Relaxed structures from a DFT study of SiMe3Cl adsorbed on bare Ir(111)

They can include metastable forms and reference structures, such as a clean host or a free molecule. Learned potentials proposed many of the starting structures, and made any amorphous part.

A slab (C3ClH9Ir64Si), relaxed in r2SCAN+rVV10 with the first 32 atoms held:
78
Lattice="10.8437 0 0 -5.4218 9.3909 0 0 0 28" pbc="T T F"
Ir 0 1.565 5
Ir 2.711 1.565 5
Ir 5.422 1.565 5
Ir 8.133 1.565 5
Ir -1.355 3.913 5
Ir 1.355 3.913 5
Ir 4.066 3.913 5
Ir 6.777 3.913 5
Ir -2.711 6.261 5
Ir 0 6.261 5
Ir 2.711 6.261 5
Ir 5.422 6.261 5
Ir -4.066 8.608 5
Ir -1.355 8.608 5
Ir 1.355 8.608 5
Ir 4.066 8.608 5
Ir 1.355 0.783 7.213
Ir 4.066 0.783 7.213
Ir 6.777 0.783 7.213
Ir 9.488 0.783 7.213
Ir 0 3.13 7.213
Ir 2.711 3.13 7.213
Ir 5.422 3.13 7.213
Ir 8.133 3.13 7.213
Ir -1.355 5.478 7.213
Ir 1.355 5.478 7.213
Ir 4.066 5.478 7.213
Ir 6.777 5.478 7.213
Ir -2.711 7.826 7.213
Ir 0 7.826 7.213
Ir 2.711 7.826 7.213
Ir 5.422 7.826 7.213
Ir -1.349 2.344 9.387
Ir 1.361 2.345 9.389
Ir 4.072 2.346 9.391
Ir 6.783 2.345 9.392
Ir -2.703 4.694 9.391
Ir 0.005 4.7 9.411
Ir 2.714 4.694 9.391
Ir 5.427 4.692 9.39
Ir -4.06 7.04 9.39
Ir -1.344 7.037 9.409
Ir 1.355 7.037 9.41
Ir 4.072 7.04 9.389
Ir -5.416 9.387 9.388
Ir -2.706 9.387 9.388
Ir 0.006 9.385 9.391
Ir 2.718 9.388 9.386
Ir 0.005 1.559 11.562
Ir 2.716 1.561 11.562
Ir 5.428 1.564 11.565
Ir 8.137 1.561 11.563
Ir -1.361 3.9 11.559
Ir 1.371 3.897 11.561
Ir 4.073 3.909 11.565
Ir 6.78 3.909 11.564
Ir -2.726 6.254 11.56
Ir 0.007 6.255 11.627
Ir 2.736 6.256 11.56
Ir 5.427 6.259 11.563
Ir -4.062 8.606 11.563
Ir -1.358 8.626 11.558
Ir 1.367 8.624 11.555
Ir 4.072 8.607 11.563
H -1.509 3.4 14.162
H 1.551 3.428 14.161
Cl 0.001 6.552 14.186
C -1.536 3.877 15.148
C 1.564 3.895 15.153
H -2.426 4.508 15.188
H 2.448 4.533 15.208
Si 0.008 4.839 15.476
H -1.642 3.08 15.891
H 1.67 3.09 15.887
C 0.001 5.645 17.151
H -0.888 6.261 17.291
H 0.881 6.274 17.293
H 0.005 4.876 17.929

A slab (C3ClH9Ir64Si), relaxed in r2SCAN+rVV10 with the first 32 atoms held:
78
Lattice="10.8437 0 0 -5.4218 9.3909 0 0 0 28" pbc="T T F"
Ir 0 1.565 5
Ir 2.711 1.565 5
Ir 5.422 1.565 5
Ir 8.133 1.565 5
Ir -1.355 3.913 5
Ir 1.355 3.913 5
Ir 4.066 3.913 5
Ir 6.777 3.913 5
Ir -2.711 6.261 5
Ir 0 6.261 5
Ir 2.711 6.261 5
Ir 5.422 6.261 5
Ir -4.066 8.608 5
Ir -1.355 8.608 5
Ir 1.355 8.608 5
Ir 4.066 8.608 5
Ir 1.355 0.783 7.213
Ir 4.066 0.783 7.213
Ir 6.777 0.783 7.213
Ir 9.488 0.783 7.213
Ir 0 3.13 7.213
Ir 2.711 3.13 7.213
Ir 5.422 3.13 7.213
Ir 8.133 3.13 7.213
Ir -1.355 5.478 7.213
Ir 1.355 5.478 7.213
Ir 4.066 5.478 7.213
Ir 6.777 5.478 7.213
Ir -2.711 7.826 7.213
Ir 0 7.826 7.213
Ir 2.711 7.826 7.213
Ir 5.422 7.826 7.213
Ir -1.35 2.344 9.392
Ir 1.361 2.345 9.392
Ir 4.072 2.345 9.393
Ir 6.783 2.344 9.392
Ir -2.704 4.692 9.395
Ir 0.005 4.692 9.396
Ir 2.716 4.692 9.392
Ir 5.427 4.692 9.392
Ir -4.061 7.04 9.392
Ir -1.35 7.039 9.395
Ir 1.362 7.04 9.392
Ir 4.072 7.04 9.391
Ir -5.416 9.387 9.391
Ir -2.705 9.388 9.392
Ir 0.006 9.388 9.392
Ir 2.717 9.387 9.391
Ir 0.007 1.56 11.563
Ir 2.716 1.562 11.565
Ir 5.427 1.562 11.565
Ir 8.136 1.56 11.563
Ir -1.35 3.906 11.569
Ir 1.364 3.908 11.564
Ir 4.071 3.91 11.565
Ir 6.778 3.908 11.563
Ir -2.709 6.26 11.568
Ir 0.008 6.26 11.568
Ir 2.719 6.257 11.563
Ir 5.425 6.257 11.563
Ir -4.062 8.607 11.563
Ir -1.35 8.609 11.564
Ir 1.361 8.607 11.563
Ir 4.072 8.605 11.564
H -1.351 3.692 13.993
H -2.902 6.384 14.074
H 0.178 6.387 14.079
C -1.357 3.673 15.097
C -2.897 6.321 15.175
C 0.166 6.33 15.18
H -0.469 3.121 15.414
H 8.599 3.117 15.405
H 1.08 5.818 15.489
H 7.035 5.8 15.475
H -2.935 7.342 15.559
H 0.195 7.354 15.559
Si -1.363 5.424 15.724
Cl -1.368 5.357 17.797

A slab (C3ClH9Ir64Si), relaxed in r2SCAN+rVV10 with the first 32 atoms held:
78
Lattice="10.8437 0 0 -5.4218 9.3909 0 0 0 28" pbc="T T F"
Ir 0 1.565 5
Ir 2.711 1.565 5
Ir 5.422 1.565 5
Ir 8.133 1.565 5
Ir -1.355 3.913 5
Ir 1.355 3.913 5
Ir 4.066 3.913 5
Ir 6.777 3.913 5
Ir -2.711 6.261 5
Ir 0 6.261 5
Ir 2.711 6.261 5
Ir 5.422 6.261 5
Ir -4.066 8.608 5
Ir -1.355 8.608 5
Ir 1.355 8.608 5
Ir 4.066 8.608 5
Ir 1.355 0.783 7.213
Ir 4.066 0.783 7.213
Ir 6.777 0.783 7.213
Ir 9.488 0.783 7.213
Ir 0 3.13 7.213
Ir 2.711 3.13 7.213
Ir 5.422 3.13 7.213
Ir 8.133 3.13 7.213
Ir -1.355 5.478 7.213
Ir 1.355 5.478 7.213
Ir 4.066 5.478 7.213
Ir 6.777 5.478 7.213
Ir -2.711 7.826 7.213
Ir 0 7.826 7.213
Ir 2.711 7.826 7.213
Ir 5.422 7.826 7.213
Ir 4.07 2.343 9.384
Ir 6.783 2.345 9.383
Ir -1.349 2.35 9.392
Ir 1.36 2.351 9.389
Ir -2.702 4.692 9.383
Ir 0.004 4.701 9.396
Ir 2.711 4.72 9.421
Ir 5.425 4.694 9.387
Ir -4.055 7.037 9.395
Ir -1.348 7.034 9.395
Ir 1.35 7.034 9.406
Ir 4.064 7.041 9.392
Ir -2.699 9.384 9.392
Ir 0.029 9.368 9.421
Ir 2.714 9.381 9.39
Ir 5.406 9.374 9.415
Ir 0.01 1.569 11.56
Ir 2.71 1.566 11.561
Ir 5.417 1.576 11.561
Ir 8.132 1.597 11.558
Ir -1.355 3.893 11.555
Ir 1.36 3.894 11.563
Ir 4.076 3.895 11.563
Ir 6.771 3.903 11.556
Ir 2.716 6.211 11.587
Ir 5.455 6.235 11.555
Ir -2.725 6.261 11.558
Ir -4.05 8.612 11.563
Ir -1.368 8.616 11.564
Ir 1.316 8.632 11.587
Ir 4.119 8.632 11.584
Ir -0.04 6.234 11.687
Cl 2.804 7.866 13.474
Si -0.373 6.06 14.087
H -1.985 4.125 14.309
H -2.862 5.657 14.297
H 1.012 4.044 14.521
H -1.397 8.285 14.513
C -1.942 5.168 14.637
H 2.016 5.483 14.698
H 0.352 8.409 14.695
C 1.022 5.077 14.884
C -0.506 7.763 14.878
H -1.951 5.173 15.735
H 0.857 5.05 15.967
H -0.617 7.637 15.961

A slab (C3ClH9Ir64Si), relaxed in r2SCAN+rVV10 with the first 32 atoms held:
78
Lattice="10.8437 0 0 -5.4218 9.3909 0 0 0 28" pbc="T T F"
Ir 0 1.565 5
Ir 2.711 1.565 5
Ir 5.422 1.565 5
Ir 8.133 1.565 5
Ir -1.355 3.913 5
Ir 1.355 3.913 5
Ir 4.066 3.913 5
Ir 6.777 3.913 5
Ir -2.711 6.261 5
Ir 0 6.261 5
Ir 2.711 6.261 5
Ir 5.422 6.261 5
Ir -4.066 8.608 5
Ir -1.355 8.608 5
Ir 1.355 8.608 5
Ir 4.066 8.608 5
Ir 1.355 0.783 7.213
Ir 4.066 0.783 7.213
Ir 6.777 0.783 7.213
Ir 9.488 0.783 7.213
Ir 0 3.13 7.213
Ir 2.711 3.13 7.213
Ir 5.422 3.13 7.213
Ir 8.133 3.13 7.213
Ir -1.355 5.478 7.213
Ir 1.355 5.478 7.213
Ir 4.066 5.478 7.213
Ir 6.777 5.478 7.213
Ir -2.711 7.826 7.213
Ir 0 7.826 7.213
Ir 2.711 7.826 7.213
Ir 5.422 7.826 7.213
Ir 8.134 0.015 9.425
Ir 4.069 2.342 9.386
Ir 6.784 2.345 9.39
Ir -1.349 2.351 9.394
Ir 1.358 2.351 9.395
Ir -2.701 4.694 9.391
Ir -0.013 4.691 9.428
Ir 2.713 4.695 9.384
Ir 5.451 4.68 9.419
Ir -4.052 7.041 9.392
Ir -1.343 7.035 9.398
Ir 1.355 7.035 9.389
Ir 4.066 7.037 9.389
Ir -5.415 9.389 9.387
Ir -2.701 9.382 9.391
Ir 0.007 9.385 9.388
Ir 0.037 1.542 11.558
Ir 5.392 1.55 11.557
Ir 8.141 1.514 11.59
Ir 2.716 1.563 11.564
Ir -1.317 3.926 11.579
Ir 1.38 3.906 11.562
Ir 4.057 3.91 11.561
Ir 6.732 3.937 11.59
Ir -2.717 6.291 11.558
Ir 2.722 6.259 11.558
Ir 5.416 6.272 11.562
Ir -4.066 8.607 11.564
Ir -1.354 8.614 11.563
Ir 1.355 8.607 11.558
Ir 4.08 8.593 11.562
Ir 0.017 6.272 11.676
Cl 8.12 3.109 13.485
Si 0.056 6.316 14.095
H -2.433 6.065 14.383
H 1.03 8.617 14.371
H 1.611 4.399 14.483
H 2.28 7.376 14.541
H -1.935 7.751 14.55
H -0.067 3.854 14.579
C 0.609 4.674 14.827
C -1.65 6.721 14.78
C 1.238 7.617 14.768
H 0.646 4.767 15.919
H -1.643 6.605 15.87
H 1.129 7.667 15.857

A slab (C3ClH9Ir64Si), relaxed in rev-vdW-DF2 with the first 32 atoms held:
78
Lattice="10.9141 0 0 -5.4571 9.4519 0 0 0 28.182" pbc="T T F"
Ir 0 1.575 5.033
Ir 2.729 1.575 5.033
Ir 5.457 1.575 5.033
Ir 8.186 1.575 5.033
Ir -1.364 3.938 5.033
Ir 1.364 3.938 5.033
Ir 4.092 3.938 5.033
Ir 6.821 3.938 5.033
Ir -2.729 6.302 5.033
Ir 0 6.302 5.033
Ir 2.729 6.302 5.033
Ir 5.457 6.302 5.033
Ir -4.092 8.664 5.033
Ir -1.364 8.664 5.033
Ir 1.364 8.664 5.033
Ir 4.092 8.664 5.033
Ir 1.364 0.788 7.26
Ir 4.092 0.788 7.26
Ir 6.821 0.788 7.26
Ir 9.55 0.788 7.26
Ir 0 3.15 7.26
Ir 2.729 3.15 7.26
Ir 5.457 3.15 7.26
Ir 8.186 3.15 7.26
Ir -1.364 5.514 7.26
Ir 1.364 5.514 7.26
Ir 4.092 5.514 7.26
Ir 6.821 5.514 7.26
Ir -2.729 7.877 7.26
Ir 0 7.877 7.26
Ir 2.729 7.877 7.26
Ir 5.457 7.877 7.26
Ir -1.359 2.36 9.449
Ir 1.369 2.361 9.45
Ir 4.097 7.087 9.45
Ir -5.452 9.449 9.449
Ir -2.724 9.449 9.449
Ir 2.734 9.449 9.447
Ir 4.098 2.361 9.452
Ir 6.826 2.361 9.452
Ir -2.723 4.724 9.451
Ir 0.004 4.732 9.47
Ir 2.731 4.725 9.452
Ir 5.461 4.723 9.451
Ir -4.088 7.086 9.451
Ir -1.354 7.083 9.468
Ir 1.363 7.084 9.47
Ir 0.005 9.447 9.452
Ir 0.003 1.571 11.638
Ir 2.732 1.572 11.637
Ir 5.461 1.575 11.64
Ir 8.189 1.572 11.638
Ir -1.371 3.926 11.633
Ir 1.378 3.923 11.636
Ir 4.098 3.936 11.64
Ir 6.823 3.935 11.639
Ir -2.743 6.296 11.636
Ir 2.751 6.297 11.635
Ir 5.461 6.301 11.639
Ir -4.09 8.663 11.639
Ir -1.368 8.681 11.634
Ir 1.374 8.679 11.632
Ir 4.096 8.663 11.639
Ir 0.005 6.296 11.699
H -1.534 3.492 14.283
H 1.574 3.517 14.283
Cl -0.004 6.605 14.298
C -1.543 3.931 15.296
C 1.574 3.953 15.297
H -2.443 4.558 15.385
H 2.464 4.591 15.39
Si 0.008 4.902 15.622
H -1.623 3.099 16.015
H 1.662 3.12 16.014
C 0.002 5.727 17.299
H -0.895 6.348 17.434
H 0.889 6.361 17.435
H 0.007 4.957 18.087

A slab (C3ClH9Ir64Si), relaxed in vdW-DF2 with the first 32 atoms held:
78
Lattice="11.2731 0 0 -5.6365 9.7628 0 0 0 29.1088" pbc="T T F"
Ir 0 1.627 5.198
Ir 2.818 1.627 5.198
Ir 5.637 1.627 5.198
Ir 8.455 1.627 5.198
Ir -1.409 4.068 5.198
Ir 1.409 4.068 5.198
Ir 4.227 4.068 5.198
Ir 7.045 4.068 5.198
Ir -2.818 6.509 5.198
Ir 0 6.509 5.198
Ir 2.818 6.509 5.198
Ir 5.637 6.509 5.198
Ir -4.227 8.949 5.198
Ir -1.409 8.949 5.198
Ir 1.409 8.949 5.198
Ir 4.227 8.949 5.198
Ir 1.409 0.814 7.499
Ir 4.227 0.814 7.499
Ir 7.045 0.814 7.499
Ir 9.864 0.814 7.499
Ir 0 3.254 7.499
Ir 2.818 3.254 7.499
Ir 5.637 3.254 7.499
Ir 8.455 3.254 7.499
Ir -1.409 5.695 7.499
Ir 1.409 5.695 7.499
Ir 4.227 5.695 7.499
Ir 7.045 5.695 7.499
Ir -2.818 8.136 7.499
Ir 0 8.136 7.499
Ir 2.818 8.136 7.499
Ir 5.637 8.136 7.499
Ir 0.002 -0.001 9.758
Ir 2.819 0 9.758
Ir 8.458 0 9.757
Ir -1.407 2.439 9.757
Ir 1.411 2.439 9.757
Ir 4.229 2.441 9.76
Ir 7.047 2.44 9.76
Ir -2.816 4.881 9.759
Ir 0.001 4.884 9.766
Ir 2.819 4.881 9.759
Ir 5.638 4.88 9.759
Ir -4.226 7.322 9.759
Ir -1.406 7.32 9.764
Ir 1.409 7.321 9.765
Ir 4.23 7.322 9.758
Ir 0.002 9.762 9.759
Ir 0.002 1.625 12.022
Ir 2.821 1.625 12.021
Ir 5.639 1.627 12.023
Ir 8.457 1.626 12.022
Ir -1.411 4.062 12.019
Ir 1.416 4.061 12.019
Ir 4.23 4.067 12.023
Ir 7.047 4.066 12.023
Ir -2.823 6.506 12.02
Ir 0.003 6.507 12.039
Ir 2.828 6.507 12.019
Ir 5.639 6.508 12.022
Ir -4.225 8.948 12.022
Ir 4.229 8.948 12.022
Ir -1.409 8.956 12.019
Ir 1.414 8.956 12.018
H -1.486 3.817 14.942
H 1.642 3.865 14.928
Cl 0.025 6.874 15.278
C -1.484 4.098 16
C 1.641 4.151 15.984
H -2.388 4.679 16.196
H 2.528 4.763 16.166
Si 0.065 5.069 16.437
H -1.534 3.176 16.589
H 1.731 3.234 16.576
C 0.068 5.619 18.238
H -0.825 6.202 18.475
H 0.944 6.232 18.462
H 0.088 4.746 18.897

A slab (C3ClH9Ir64Si), relaxed in rev-vdW-DF2 with the first 32 atoms held:
78
Lattice="10.9141 0 0 -5.4571 9.4519 0 0 0 28.182" pbc="T T F"
Ir 0 1.575 5.033
Ir 2.729 1.575 5.033
Ir 5.457 1.575 5.033
Ir 8.186 1.575 5.033
Ir -1.364 3.938 5.033
Ir 1.364 3.938 5.033
Ir 4.092 3.938 5.033
Ir 6.821 3.938 5.033
Ir -2.729 6.302 5.033
Ir 0 6.302 5.033
Ir 2.729 6.302 5.033
Ir 5.457 6.302 5.033
Ir -4.092 8.664 5.033
Ir -1.364 8.664 5.033
Ir 1.364 8.664 5.033
Ir 4.092 8.664 5.033
Ir 1.364 0.788 7.26
Ir 4.092 0.788 7.26
Ir 6.821 0.788 7.26
Ir 9.55 0.788 7.26
Ir 0 3.15 7.26
Ir 2.729 3.15 7.26
Ir 5.457 3.15 7.26
Ir 8.186 3.15 7.26
Ir -1.364 5.514 7.26
Ir 1.364 5.514 7.26
Ir 4.092 5.514 7.26
Ir 6.821 5.514 7.26
Ir -2.729 7.877 7.26
Ir 0 7.877 7.26
Ir 2.729 7.877 7.26
Ir 5.457 7.877 7.26
Ir 4.095 2.359 9.447
Ir 2.73 4.726 9.445
Ir 4.092 7.084 9.449
Ir 0.005 9.446 9.449
Ir -5.451 9.45 9.448
Ir 8.187 0.016 9.483
Ir -1.359 2.366 9.457
Ir 1.367 2.366 9.455
Ir 6.827 2.361 9.453
Ir -2.72 4.724 9.454
Ir -0.013 4.723 9.489
Ir 5.484 4.711 9.478
Ir -4.08 7.088 9.451
Ir -1.352 7.081 9.46
Ir 1.362 7.081 9.452
Ir -2.72 9.444 9.453
Ir 0.035 1.553 11.634
Ir 2.732 1.574 11.64
Ir 5.427 1.56 11.633
Ir 1.389 3.931 11.637
Ir 4.082 3.936 11.637
Ir -2.736 6.331 11.633
Ir 2.739 6.3 11.634
Ir 5.45 6.314 11.637
Ir 4.106 8.649 11.637
Ir -4.093 8.663 11.64
Ir -1.363 8.67 11.639
Ir 1.361 8.663 11.633
Ir 8.192 1.522 11.663
Ir -1.325 3.954 11.653
Ir 6.774 3.963 11.663
Ir 0.017 6.313 11.757
Cl 8.168 3.128 13.57
Si 0.08 6.346 14.2
H -2.418 6.135 14.525
H 1.128 8.63 14.479
H 1.583 4.362 14.564
H 2.35 7.343 14.638
H -0.125 3.88 14.717
H -1.893 7.83 14.665
C 0.595 4.681 14.934
C -1.617 6.792 14.906
C 1.309 7.616 14.873
H 0.666 4.793 16.03
H -1.589 6.688 16.005
H 1.203 7.659 15.972

A slab (C3ClH9Ir64Si), relaxed in vdW-DF2 with the first 32 atoms held:
78
Lattice="11.2731 0 0 -5.6365 9.7628 0 0 0 29.1088" pbc="T T F"
Ir 0 1.627 5.198
Ir 2.818 1.627 5.198
Ir 5.637 1.627 5.198
Ir 8.455 1.627 5.198
Ir -1.409 4.068 5.198
Ir 1.409 4.068 5.198
Ir 4.227 4.068 5.198
Ir 7.045 4.068 5.198
Ir -2.818 6.509 5.198
Ir 0 6.509 5.198
Ir 2.818 6.509 5.198
Ir 5.637 6.509 5.198
Ir -4.227 8.949 5.198
Ir -1.409 8.949 5.198
Ir 1.409 8.949 5.198
Ir 4.227 8.949 5.198
Ir 1.409 0.814 7.499
Ir 4.227 0.814 7.499
Ir 7.045 0.814 7.499
Ir 9.864 0.814 7.499
Ir 0 3.254 7.499
Ir 2.818 3.254 7.499
Ir 5.637 3.254 7.499
Ir 8.455 3.254 7.499
Ir -1.409 5.695 7.499
Ir 1.409 5.695 7.499
Ir 4.227 5.695 7.499
Ir 7.045 5.695 7.499
Ir -2.818 8.136 7.499
Ir 0 8.136 7.499
Ir 2.818 8.136 7.499
Ir 5.637 8.136 7.499
Ir 4.226 2.437 9.75
Ir 2.815 4.886 9.747
Ir 0.004 0.001 9.752
Ir 8.453 0.026 9.801
Ir -1.405 2.447 9.765
Ir 1.408 2.448 9.76
Ir 7.049 2.44 9.759
Ir -2.808 4.882 9.761
Ir -0.02 4.885 9.802
Ir 5.668 4.865 9.793
Ir -4.216 7.323 9.757
Ir -1.395 7.314 9.764
Ir 1.401 7.313 9.755
Ir 4.221 7.319 9.754
Ir -2.81 9.754 9.761
Ir 0.003 9.755 9.753
Ir 0.039 1.604 12.011
Ir 2.819 1.629 12.02
Ir 5.595 1.61 12.008
Ir -1.357 4.099 12.023
Ir 1.435 4.067 12.015
Ir 4.21 4.065 12.017
Ir 6.982 4.102 12.043
Ir -2.822 6.54 12.008
Ir 2.821 6.507 12.012
Ir 5.626 6.527 12.019
Ir -4.232 8.948 12.022
Ir 1.397 8.946 12.01
Ir 4.243 8.931 12.018
Ir -1.406 8.95 12.019
Ir 8.46 1.56 12.05
Ir 0.02 6.527 12.264
Cl 8.401 3.192 14.089
Si 0.036 6.544 14.753
H 1.564 4.566 15.129
H -2.457 6.253 15.102
H 1.018 8.855 15.092
H -0.13 4.063 15.232
H 2.281 7.619 15.189
H -2.006 7.962 15.196
C 1.243 7.846 15.447
C 0.571 4.864 15.476
C -1.689 6.948 15.455
H -1.648 6.874 16.548
H 1.159 7.849 16.541
H 0.611 4.957 16.569
